Relaxed structures: I-42d CuInS2(110) on Fm-3m Li3Sb(110)

2 cells of CuInS2(110) on 3 of Li3Sb(110), with [1-10] along [1-1-2]; the film is strained by +2.8% and +1.8% in the plane and −1.9% along its normal. The learned potential PET-MAD placed the film on the substrate, for up to three pairs of terminations. DFT then relaxed up to 6 Å on each side of the interface, with the rest of the substrate held and the rest of the film rigid, and the same atoms of each slab alone.

The interface (24 Cu, 24 In, 90 Li, 48 S and 30 Sb atoms), relaxed in r2SCAN+rVV10:
216
Lattice="4.6144 6.5257 0 -9.2287 6.5257 0 0 0 57.6" pbc="T T F"
Li 0.006 1.407 6.684
Li -4.608 5.12 6.691
Li 0.006 5.12 6.691
Sb -6.916 6.53 6.744
Sb -2.302 6.53 6.744
Sb 2.312 6.53 6.744
Li -4.608 7.933 6.684
Li 0.006 7.933 6.684
Li -4.608 11.645 6.691
Li -2.3 3.261 7.014
Li -6.914 9.786 7.014
Li -2.3 9.786 7.014
Sb -4.613 3.265 8.918
Sb 0.001 3.265 8.918
Sb -4.613 9.79 8.918
Li -6.921 4.956 9.043
Li -2.307 4.956 9.043
Li 2.308 4.956 9.043
Li -4.617 6.526 9.026
Li -0.003 6.526 9.026
Li 4.611 6.526 9.026
Li -6.92 8.098 9.045
Li -2.306 8.098 9.045
Li 2.308 8.098 9.045
Li 0 1.631 11.31
Li -2.307 3.263 11.31
Li 2.307 3.263 11.31
Li -4.614 4.894 11.31
Li 0 4.894 11.31
Sb -6.921 6.526 11.31
Sb -2.307 6.526 11.31
Sb 2.307 6.526 11.31
Li -4.614 8.157 11.31
Li 0 8.157 11.31
Li -2.307 9.789 11.31
Li -4.614 11.42 11.31
Li 0 0 13.617
Li -2.307 1.631 13.617
Sb -4.614 3.263 13.617
Sb 0 3.263 13.617
Li -6.921 4.894 13.617
Li -2.307 4.894 13.617
Li 2.307 4.894 13.617
Li -4.614 6.526 13.617
Li 0 6.526 13.617
Li -6.921 8.157 13.617
Li -2.307 8.157 13.617
Sb -4.614 9.789 13.617
Li 0 1.631 15.924
Li -2.307 3.263 15.924
Li 2.307 3.263 15.924
Li -4.614 4.894 15.924
Li 0 4.894 15.924
Sb -6.921 6.526 15.924
Sb -2.307 6.526 15.924
Sb 2.307 6.526 15.924
Li -4.614 8.157 15.924
Li 0 8.157 15.924
Li -2.307 9.789 15.924
Li -4.614 11.42 15.924
Li 0 0 18.231
Li -2.307 1.631 18.231
Sb -4.614 3.263 18.231
Sb 0 3.263 18.231
Li -6.921 4.894 18.231
Li -2.307 4.894 18.231
Li 2.307 4.894 18.231
Li -4.614 6.526 18.231
Li 0 6.526 18.231
Li -6.921 8.157 18.231
Li -2.307 8.157 18.231
Sb -4.614 9.789 18.231
Li 0 1.631 20.538
Li -2.307 3.263 20.538
Li 2.307 3.263 20.538
Li -4.614 4.894 20.538
Li 0 4.894 20.538
Sb -6.921 6.526 20.538
Sb -2.307 6.526 20.538
Sb 2.307 6.526 20.538
Li -4.614 8.157 20.538
Li 0 8.157 20.538
Li -2.307 9.789 20.538
Li -4.614 11.42 20.538
Li 0 0 22.846
Li -2.307 1.631 22.846
Sb -4.614 3.263 22.846
Sb 0 3.263 22.846
Li -6.921 4.894 22.846
Li -2.307 4.894 22.846
Li 2.307 4.894 22.846
Li -4.614 6.526 22.846
Li 0 6.526 22.846
Li -6.921 8.157 22.846
Li -2.307 8.157 22.846
Sb -4.614 9.789 22.846
Li -0.069 8.029 25.047
Li -0.037 1.678 25.061
Li 0.04 4.93 25.077
Sb -2.285 6.421 25.14
Sb -7.022 6.601 25.062
Li -4.581 8.019 25.133
Li -6.808 9.794 25.063
Li -4.612 11.454 25.135
Li -4.715 5.093 25.154
Li -2.371 9.74 25.188
Li -2.45 3.307 25.275
Sb 2.305 6.53 25.335
Sb -0.219 9.791 27.061
Li -0.094 0.346 27.328
Li -6.905 8.139 27.3
Sb -4.48 9.675 27.251
Sb -0.111 3.373 27.399
Li -6.904 5.083 27.413
Li -0.031 6.485 27.425
Li -2.367 8.006 27.437
Li 2.456 4.649 27.642
Li -2.608 5 27.803
Li -2.561 2.348 28.405
Cu -4.323 11.437 29.094
S -7.659 6.793 29.44
Li -5.344 8.155 29.493
S -1.119 6.992 29.67
In -1.032 9.544 29.717
In 0.885 2.787 29.902
S -3.298 3.998 30.123
S -6.085 10.537 30.309
Cu -2.993 6.212 30.519
Cu -6.921 6.239 31.623
Cu -0.06 6.225 31.638
S 2.165 7.047 31.641
S -4.689 7.093 31.699
S -2.194 10.433 31.8
S 0.036 3.892 31.976
In -4.532 9.61 32.007
In -2.25 2.934 32.073
S -8.019 7.119 33.505
S -1.101 7.151 33.543
In 3.433 6.26 33.621
Cu 1.192 2.912 33.717
In -3.407 6.221 33.73
Cu -1.198 9.464 33.653
S -3.649 3.756 33.931
S -5.893 10.293 33.935
S -0.083 3.73 35.497
S -2.39 10.256 35.497
Cu -2.284 2.974 35.605
In -6.893 6.235 35.604
In 0.028 6.235 35.604
Cu -4.591 9.499 35.605
S -4.567 7.174 35.711
S 2.355 7.174 35.711
S -3.415 3.912 37.404
S -5.722 10.438 37.404
In 1.181 2.972 37.51
Cu -3.436 6.238 37.513
Cu 3.486 6.238 37.513
In -1.126 9.497 37.51
S -8.157 6.993 37.617
S -1.235 6.993 37.617
S -4.697 6.993 39.31
S 2.224 6.993 39.31
In -2.279 2.972 39.417
Cu -6.898 6.237 39.418
Cu 0.024 6.236 39.418
In -4.586 9.498 39.417
S 0.047 3.911 39.524
S -2.26 10.436 39.524
S -8.029 7.175 41.216
S -1.108 7.175 41.216
Cu 1.179 2.975 41.326
In -3.433 6.235 41.323
In 3.488 6.235 41.323
Cu -1.128 9.501 41.326
S -3.542 3.73 41.43
S -5.849 10.255 41.43
S -0.083 3.73 43.122
S -2.39 10.256 43.122
Cu -2.284 2.974 43.231
In -6.893 6.235 43.229
In 0.028 6.235 43.229
Cu -4.591 9.499 43.231
S -4.567 7.174 43.336
S 2.355 7.174 43.336
S -3.415 3.912 45.029
S -5.722 10.438 45.029
In 1.181 2.972 45.136
Cu -3.436 6.238 45.139
Cu 3.486 6.238 45.139
In -1.126 9.497 45.136
S -8.157 6.993 45.243
S -1.235 6.993 45.243
S -4.69 6.996 46.924
S 2.231 6.996 46.924
In -2.3 2.969 47.052
S 0.024 3.919 47.136
Cu -6.887 6.251 47.083
Cu 0.035 6.251 47.083
In -4.607 9.495 47.052
S -2.283 10.444 47.136
S -8.036 7.28 48.828
S -1.115 7.28 48.828
In -3.369 6.265 48.936
In 3.552 6.265 48.936
S -3.608 3.766 49.032
S -5.915 10.291 49.032
Cu 1.032 3.123 49.089
Cu -1.275 9.649 49.089
Cu -1.987 2.797 50.264
In -6.611 5.891 50.287
In 0.311 5.891 50.287
Cu -4.294 9.323 50.264
S -4.587 7.159 50.888
S 2.334 7.159 50.888
S -0.08 3.657 51.006
S -2.387 10.183 51.006

The strained slab of I-42d CuInS2(110) alone (24 Cu, 24 In and 48 S atoms), relaxed in r2SCAN+rVV10:
96
Lattice="4.6144 6.5257 0 -9.2287 6.5257 0 0 0 34.56" pbc="T T F"
S -3.458 3.909 6.742
S -8.187 6.903 6.659
S -1.266 6.903 6.66
S -5.765 10.435 6.742
In 1.441 2.63 7.334
In -0.866 9.155 7.334
Cu -3.183 6.064 7.36
Cu 3.74 6.064 7.359
Cu -7.027 6.378 8.549
Cu -0.104 6.38 8.549
S -4.776 7.037 8.617
S 2.146 7.037 8.616
In -2.239 3.011 8.702
In -4.547 9.536 8.702
S 0.027 4.02 8.811
S -2.28 10.545 8.811
S -8.062 7.198 10.505
S -1.14 7.198 10.505
Cu 1.165 3.006 10.573
In -3.461 6.239 10.602
In 3.46 6.239 10.602
Cu -1.142 9.531 10.573
S -3.551 3.737 10.72
S -5.859 10.263 10.72
S -0.096 3.743 12.405
S -2.403 10.269 12.405
Cu -2.296 2.986 12.514
In -6.906 6.248 12.512
In 0.015 6.248 12.512
Cu -4.604 9.512 12.514
S -4.58 7.186 12.619
S 2.342 7.186 12.619
S -3.428 3.925 14.312
S -5.735 10.45 14.312
In 1.168 2.984 14.418
Cu -3.449 6.251 14.421
Cu 3.473 6.251 14.421
In -1.139 9.51 14.418
S -8.17 7.005 14.525
S -1.248 7.005 14.525
S -4.71 7.006 16.218
S 2.211 7.006 16.218
In -2.292 2.985 16.325
Cu -6.911 6.249 16.326
Cu 0.011 6.249 16.326
In -4.599 9.511 16.325
S 0.034 3.923 16.432
S -2.273 10.449 16.432
S -8.042 7.187 18.125
S -1.121 7.187 18.125
Cu 1.166 2.988 18.234
In -3.446 6.247 18.231
In 3.475 6.247 18.231
Cu -1.141 9.514 18.234
S -3.555 3.743 18.338
S -5.862 10.268 18.338
S -0.096 3.743 20.031
S -2.403 10.269 20.031
Cu -2.296 2.986 20.139
In -6.906 6.248 20.138
In 0.015 6.248 20.138
Cu -4.604 9.512 20.139
S -4.58 7.186 20.245
S 2.342 7.186 20.245
S -3.428 3.925 21.937
S -5.735 10.45 21.937
In 1.168 2.984 22.044
Cu -3.449 6.251 22.047
Cu 3.473 6.251 22.047
In -1.139 9.51 22.044
S -8.17 7.005 22.151
S -1.248 7.005 22.151
S -4.704 7.009 23.832
S 2.218 7.009 23.832
In -2.313 2.982 23.96
S 0.011 3.931 24.045
Cu -6.9 6.264 23.991
Cu 0.022 6.264 23.991
In -4.62 9.507 23.96
S -2.296 10.457 24.045
S -8.049 7.292 25.736
S -1.128 7.292 25.736
In -3.382 6.277 25.844
In 3.539 6.277 25.844
S -3.621 3.778 25.941
S -5.928 10.304 25.941
Cu 1.019 3.136 25.998
Cu -1.288 9.662 25.998
Cu -2 2.81 27.173
In -6.624 5.904 27.195
In 0.298 5.904 27.195
Cu -4.307 9.336 27.173
S -4.6 7.172 27.797
S 2.321 7.172 27.797
S -0.093 3.67 27.914
S -2.4 10.195 27.914
